Relaxed point defects in ScHf3N4 (Pm-3m)

Each is one defect in a periodic cell, named by the atoms that it adds and removes. Nearby atoms may have rearranged, and its site needn't be the most stable one. Unless it was free, the lattice is the bulk crystal's, which may come from another functional.

One interstitial O atom (Hf24N32OSc8), relaxed in PBEsol with the lattice free:
65
Lattice="9.0225 0.0028 0.0028 0.0028 9.0225 -0.0028 9.028 9.0225 9.0225" pbc="T T T"
O 3.405 1.097 1.095
N 6.738 2.252 2.249
Hf 6.765 4.51 2.247
N 2.253 6.787 2.246
Hf 9.017 6.762 2.247
Hf 4.519 2.273 2.27
Hf 8.997 2.264 2.261
N 4.507 4.489 2.258
N 9.01 4.518 2.262
Hf 11.264 4.53 2.261
Hf 4.518 6.752 2.259
N 6.771 6.756 2.258
Hf 6.775 9.009 2.259
N 9.038 9.02 2.258
Hf 11.254 9.008 2.27
N 11.125 2.402 2.399
N 4.669 8.858 2.432
N 6.764 4.508 4.505
Sc 9.014 4.513 4.51
N 11.262 4.518 4.515
Sc 13.526 4.511 4.508
N 13.541 6.75 4.519
Hf 6.771 6.756 4.51
N 9.02 6.763 4.505
Hf 11.277 6.762 4.507
N 6.78 9.009 4.517
Sc 9.019 9.024 4.506
N 11.266 9.02 4.487
Sc 13.54 9.012 4.519
N 4.51 11.284 4.484
Hf 6.768 11.273 4.504
N 9.012 11.287 4.512
Hf 11.266 11.286 4.525
N 9.008 9.009 6.744
Hf 11.266 9.009 6.749
Hf 13.544 11.287 6.749
N 13.544 13.545 6.744
Hf 9.014 6.756 6.753
N 11.266 6.756 6.753
Hf 13.528 6.76 6.757
N 15.785 6.767 6.764
Hf 6.77 9.022 6.754
N 13.538 9.015 6.768
N 6.774 11.283 6.75
Hf 9.02 11.273 6.757
N 11.278 11.274 6.784
Hf 6.774 13.535 6.75
N 9.022 13.53 6.757
Hf 11.28 13.532 6.757
N 11.092 8.858 8.855
N 13.694 11.461 8.855
Sc 13.556 8.996 8.994
N 15.782 9.015 9.012
Sc 18.03 9.012 9.009
N 9.041 11.284 9.014
Hf 11.257 11.296 9.002
Hf 15.801 11.287 9.006
N 11.269 13.512 9.014
Sc 13.543 13.544 9.007
N 15.806 13.545 9.006
Sc 18.044 13.534 9.021
Hf 11.268 15.774 9.003
N 13.541 15.793 9.009
Hf 15.796 15.782 9.019
N 18.033 15.772 9.006
